Relaxed structures from a DFT study of a vacancy of N at the 180° domain wall on (10-10) in wurtzite AlN

They can include metastable forms and reference structures, such as a clean host or a free molecule. Learned potentials proposed many of the starting structures, and made any amorphous part.

The defect with the wall at one place (Al108N107, charge +1), relaxed in r2SCAN+rVV10:
215
Lattice="10.0516 0 0 0 9.1249 0 0.0001 1.5206 23.7574" pbc="T T T"
N 2.687 2.198 0.929
Al 4.596 2.198 0.93
N 7.713 2.198 0.93
Al 9.622 2.199 0.93
N 2.687 5.239 0.929
Al 4.596 5.239 0.929
N 7.714 5.239 0.929
Al 9.622 5.239 0.93
N 2.687 8.281 0.929
Al 4.596 8.281 0.93
N 7.713 8.281 0.93
Al 9.622 8.281 0.931
N 0.194 0.677 1.777
Al 2.071 0.677 1.766
N 5.22 0.677 1.775
Al 7.097 0.677 1.767
N 0.194 3.719 1.778
Al 2.071 3.719 1.766
N 5.22 3.719 1.776
Al 7.097 3.719 1.767
N 0.194 6.76 1.778
Al 2.071 6.76 1.767
N 5.22 6.76 1.776
Al 7.097 6.76 1.767
N 2.7 0.677 3.532
Al 4.588 0.677 3.531
N 7.726 0.677 3.533
Al 9.614 0.677 3.534
N 2.7 3.719 3.533
Al 4.588 3.719 3.532
N 7.726 3.719 3.534
Al 9.614 3.72 3.535
N 2.7 6.76 3.533
Al 4.588 6.76 3.532
N 7.726 6.76 3.534
Al 9.614 6.759 3.535
N 0.189 2.198 4.413
Al 2.081 2.198 4.403
N 5.214 2.198 4.408
Al 7.106 2.198 4.403
N 0.188 5.239 4.418
Al 2.08 5.239 4.404
N 5.215 5.24 4.409
Al 7.107 5.239 4.406
N 0.188 8.281 4.412
Al 2.081 8.281 4.403
N 5.214 8.281 4.408
Al 7.106 8.281 4.403
N 2.702 2.198 6.168
Al 4.593 2.199 6.158
N 7.728 2.198 6.169
Al 9.618 2.198 6.163
N 2.701 5.24 6.17
Al 4.593 5.24 6.159
N 7.729 5.24 6.173
Al 9.619 5.24 6.171
N 2.702 8.281 6.168
Al 4.593 8.28 6.158
N 7.728 8.281 6.169
Al 9.618 8.281 6.163
Al 2.082 0.677 7.033
N 5.215 0.677 7.042
Al 7.104 0.677 7.033
Al 2.08 3.718 7.036
N 5.216 3.719 7.044
Al 7.107 3.719 7.039
Al 2.08 6.761 7.036
N 5.216 6.76 7.044
Al 7.107 6.761 7.039
N 0.191 0.677 7.051
N 0.189 3.714 7.059
N 0.189 6.765 7.059
N 2.704 0.677 8.803
Al 4.597 0.677 8.789
N 7.728 0.677 8.801
Al 9.614 0.677 8.793
N 2.7 3.717 8.804
Al 4.594 3.721 8.791
N 7.73 3.717 8.809
Al 9.619 3.718 8.808
N 2.7 6.762 8.804
Al 4.594 6.758 8.791
N 7.73 6.762 8.809
Al 9.619 6.761 8.808
N 0.188 2.179 9.708
Al 2.076 2.196 9.658
N 5.218 2.198 9.674
Al 7.104 2.196 9.663
N 0.19 5.24 9.689
Al 2.077 5.24 9.666
N 5.212 5.24 9.678
Al 7.1 5.24 9.67
N 0.188 8.3 9.708
Al 2.076 8.283 9.658
N 5.218 8.281 9.674
Al 7.104 8.283 9.663
N 2.708 2.211 11.424
Al 4.603 2.217 11.422
N 7.736 2.183 11.443
N 2.706 5.239 11.432
Al 4.587 5.239 11.435
N 7.738 5.239 11.435
Al 9.609 5.239 11.439
N 2.708 8.268 11.424
Al 4.603 8.262 11.422
N 7.736 8.296 11.443
Al 9.606 2.183 11.453
Al 9.606 8.296 11.453
N 0.176 3.7 12.282
Al 2.086 3.727 12.28
N 5.206 3.721 12.277
Al 7.114 3.723 12.282
N 0.176 6.779 12.282
Al 2.086 6.752 12.28
N 5.206 6.758 12.277
Al 7.114 6.756 12.282
Al 2.309 9.802 12.292
N 5.152 9.802 12.284
Al 7.076 9.802 12.279
Al 0.267 3.723 14.136
N 2.173 3.721 14.123
Al 5.291 3.719 14.132
N 7.2 3.718 14.125
Al 0.267 6.756 14.136
N 2.173 6.758 14.123
Al 5.291 6.76 14.132
N 7.2 6.761 14.125
Al 0.252 9.802 14.085
N 2.141 9.802 14.091
Al 5.289 9.802 14.143
N 7.19 9.802 14.119
N 9.691 2.185 14.939
N 9.691 8.294 14.939
Al 2.784 2.209 14.971
N 4.656 2.195 14.967
Al 7.808 2.198 14.965
Al 2.795 5.239 14.971
N 4.669 5.239 14.969
Al 7.812 5.239 14.971
N 9.691 5.239 14.967
Al 2.784 8.27 14.971
N 4.656 8.284 14.967
Al 7.808 8.281 14.965
Al 0.27 2.191 16.727
N 2.156 2.193 16.715
Al 5.298 2.198 16.737
N 7.187 2.197 16.719
Al 0.274 5.239 16.736
N 2.161 5.239 16.722
Al 5.3 5.239 16.737
N 7.187 5.239 16.725
Al 0.27 8.288 16.727
N 2.156 8.286 16.715
Al 5.298 8.281 16.737
N 7.187 8.282 16.719
Al 2.78 3.718 17.605
N 4.672 3.717 17.598
Al 7.806 3.718 17.605
N 9.699 3.714 17.588
Al 2.78 6.761 17.604
N 4.672 6.761 17.598
Al 7.806 6.761 17.605
N 9.699 6.765 17.588
Al 2.782 9.802 17.607
N 4.673 9.802 17.598
Al 7.804 9.802 17.606
N 9.696 9.802 17.592
Al 0.268 3.717 19.36
N 2.159 3.717 19.354
Al 5.294 3.718 19.365
N 7.186 3.718 19.356
Al 0.268 6.762 19.36
N 2.159 6.762 19.354
Al 5.294 6.761 19.365
N 7.186 6.761 19.356
Al 0.267 9.802 19.362
N 2.159 9.802 19.355
Al 5.294 9.802 19.366
N 7.186 9.802 19.357
Al 2.786 2.198 20.234
N 4.674 2.198 20.233
Al 7.811 2.198 20.235
N 9.699 2.197 20.231
Al 2.785 5.239 20.232
N 4.673 5.239 20.232
Al 7.811 5.239 20.233
N 9.7 5.239 20.227
Al 2.786 8.281 20.234
N 4.674 8.281 20.233
Al 7.811 8.281 20.235
N 9.699 8.281 20.23
Al 0.276 2.198 22
N 2.153 2.198 21.989
Al 5.302 2.198 22.001
N 7.18 2.198 21.99
Al 0.276 5.239 21.997
N 2.153 5.239 21.987
Al 5.302 5.239 22
N 7.18 5.239 21.988
Al 0.276 8.281 21.999
N 2.153 8.281 21.989
Al 5.302 8.281 22.001
N 7.179 8.281 21.99
Al 2.776 3.719 22.836
N 4.685 3.719 22.836
Al 7.803 3.719 22.837
N 9.712 3.719 22.835
Al 2.776 6.76 22.836
N 4.685 6.76 22.835
Al 7.802 6.76 22.836
N 9.712 6.76 22.835
Al 2.776 9.802 22.837
N 4.685 9.802 22.836
Al 7.803 9.802 22.837
N 9.712 9.802 22.836

The defect with the wall at one place (Al108N107, charge +1), relaxed in r2SCAN+rVV10:
215
Lattice="10.0516 0 0 0 9.1249 0 0.0001 1.5206 23.7574" pbc="T T T"
N 2.688 2.198 0.928
Al 4.597 2.198 0.93
N 7.715 2.198 0.929
Al 9.623 2.198 0.93
N 2.688 5.239 0.928
Al 4.597 5.239 0.93
N 7.715 5.239 0.928
Al 9.623 5.239 0.93
N 2.688 8.281 0.929
Al 4.597 8.281 0.931
N 7.714 8.281 0.929
Al 9.623 8.281 0.931
N 0.194 0.677 1.776
Al 2.071 0.677 1.765
N 5.22 0.677 1.776
Al 7.097 0.677 1.766
N 0.194 3.719 1.777
Al 2.071 3.719 1.765
N 5.22 3.719 1.776
Al 7.097 3.719 1.766
N 0.194 6.76 1.777
Al 2.071 6.76 1.765
N 5.22 6.76 1.776
Al 7.097 6.76 1.766
N 2.698 0.677 3.531
Al 4.586 0.677 3.531
N 7.724 0.677 3.532
Al 9.611 0.677 3.532
N 2.698 3.719 3.532
Al 4.586 3.719 3.532
N 7.724 3.719 3.533
Al 9.611 3.719 3.533
N 2.698 6.76 3.532
Al 4.586 6.76 3.532
N 7.724 6.76 3.533
Al 9.611 6.76 3.533
N 0.185 2.198 4.41
Al 2.078 2.198 4.401
N 5.211 2.198 4.408
Al 7.103 2.198 4.402
N 0.185 5.239 4.414
Al 2.078 5.239 4.403
N 5.212 5.239 4.409
Al 7.104 5.239 4.404
N 0.185 8.281 4.41
Al 2.078 8.281 4.401
N 5.211 8.281 4.408
Al 7.103 8.281 4.402
N 2.697 2.198 6.166
Al 4.588 2.198 6.158
N 7.723 2.198 6.168
Al 9.613 2.198 6.159
N 2.697 5.239 6.168
Al 4.588 5.239 6.159
N 7.724 5.239 6.17
Al 9.614 5.239 6.165
N 2.697 8.28 6.166
Al 4.588 8.28 6.158
N 7.723 8.281 6.168
Al 9.613 8.281 6.159
N 0.184 0.677 7.048
Al 2.075 0.677 7.032
N 5.208 0.677 7.043
Al 7.098 0.677 7.032
Al 2.075 3.718 7.035
N 5.209 3.718 7.045
Al 7.1 3.718 7.037
Al 2.075 6.76 7.035
N 5.209 6.76 7.045
Al 7.1 6.76 7.037
N 0.183 3.715 7.053
N 0.183 6.763 7.053
N 2.695 0.677 8.8
Al 4.586 0.677 8.79
N 7.718 0.677 8.801
Al 9.603 0.677 8.787
N 2.692 3.717 8.802
Al 4.585 3.72 8.791
N 7.721 3.716 8.806
Al 9.609 3.72 8.798
N 2.692 6.761 8.802
Al 4.585 6.758 8.791
N 7.721 6.762 8.806
Al 9.609 6.759 8.798
N 0.181 2.183 9.695
Al 2.072 2.196 9.661
N 5.204 2.197 9.68
Al 7.093 2.196 9.666
N 0.181 5.239 9.685
Al 2.072 5.239 9.67
N 5.205 5.239 9.678
Al 7.094 5.239 9.672
N 0.181 8.295 9.695
Al 2.073 8.282 9.661
N 5.204 8.281 9.68
Al 7.093 8.282 9.666
N 2.678 2.199 11.431
Al 4.59 2.203 11.428
N 7.724 2.188 11.44
Al 9.598 2.208 11.428
N 2.689 5.239 11.434
Al 4.585 5.239 11.43
N 7.721 5.239 11.436
Al 9.607 5.239 11.43
N 2.678 8.279 11.431
Al 4.59 8.275 11.428
N 7.724 8.29 11.44
Al 9.598 8.271 11.427
N 0.18 3.704 12.315
Al 2.071 3.725 12.31
N 5.205 3.717 12.308
Al 7.091 3.723 12.309
N 0.18 6.775 12.315
Al 2.071 6.753 12.31
N 5.205 6.761 12.308
Al 7.091 6.756 12.309
Al 2.153 9.802 12.303
N 5.191 9.802 12.309
Al 7.077 9.802 12.304
N 2.707 3.719 14.059
Al 4.584 3.721 14.076
N 7.729 3.718 14.062
Al 9.601 3.724 14.08
N 2.707 6.759 14.059
Al 4.584 6.757 14.076
N 7.729 6.76 14.062
Al 9.601 6.754 14.08
N 2.694 9.802 14.059
Al 4.587 9.802 14.081
N 7.73 9.802 14.053
Al 9.583 9.802 14.113
N 0.183 2.192 14.885
Al 2.092 2.206 14.912
N 5.197 2.196 14.91
Al 7.101 2.204 14.914
N 0.18 5.239 14.906
Al 2.09 5.239 14.914
N 5.201 5.239 14.91
Al 7.106 5.239 14.915
N 0.183 8.286 14.885
Al 2.092 8.273 14.912
N 5.197 8.282 14.91
Al 7.101 8.274 14.914
Al 0.273 2.196 16.765
N 2.177 2.197 16.75
Al 5.296 2.197 16.77
N 7.206 2.196 16.752
Al 0.273 5.239 16.766
N 2.181 5.239 16.755
Al 5.296 5.239 16.769
N 7.205 5.239 16.756
Al 0.273 8.282 16.765
N 2.177 8.281 16.75
Al 5.296 8.281 16.77
N 7.206 8.282 16.753
Al 2.797 3.719 17.602
N 4.673 3.717 17.603
Al 7.821 3.718 17.601
N 9.7 3.716 17.595
Al 2.797 6.759 17.602
N 4.673 6.761 17.603
Al 7.821 6.76 17.601
N 9.7 6.762 17.594
Al 2.796 9.801 17.601
N 4.671 9.801 17.603
Al 7.82 9.802 17.602
N 9.698 9.801 17.594
Al 0.279 3.717 19.368
N 2.168 3.717 19.356
Al 5.305 3.718 19.372
N 7.195 3.718 19.357
Al 0.279 6.761 19.368
N 2.168 6.761 19.356
Al 5.305 6.76 19.372
N 7.195 6.76 19.357
Al 0.279 9.802 19.369
N 2.167 9.802 19.355
Al 5.305 9.801 19.372
N 7.194 9.802 19.357
Al 2.792 2.197 20.233
N 4.681 2.197 20.234
Al 7.817 2.197 20.234
N 9.706 2.197 20.231
Al 2.792 5.239 20.233
N 4.681 5.239 20.233
Al 7.817 5.239 20.233
N 9.707 5.239 20.229
Al 2.792 8.281 20.233
N 4.681 8.281 20.234
Al 7.817 8.281 20.234
N 9.706 8.281 20.23
Al 0.281 2.197 22.001
N 2.158 2.197 21.989
Al 5.307 2.197 22.003
N 7.184 2.197 21.989
Al 0.281 5.239 22
N 2.158 5.239 21.988
Al 5.307 5.239 22.002
N 7.184 5.239 21.989
Al 0.281 8.281 22.001
N 2.158 8.281 21.989
Al 5.307 8.281 22.003
N 7.184 8.281 21.989
Al 2.78 3.718 22.836
N 4.689 3.718 22.836
Al 7.806 3.718 22.836
N 9.715 3.719 22.835
Al 2.78 6.76 22.835
N 4.689 6.76 22.836
Al 7.806 6.76 22.836
N 9.715 6.76 22.835
Al 2.78 9.801 22.836
N 4.689 9.801 22.837
Al 7.806 9.801 22.836
N 9.715 9.801 22.836
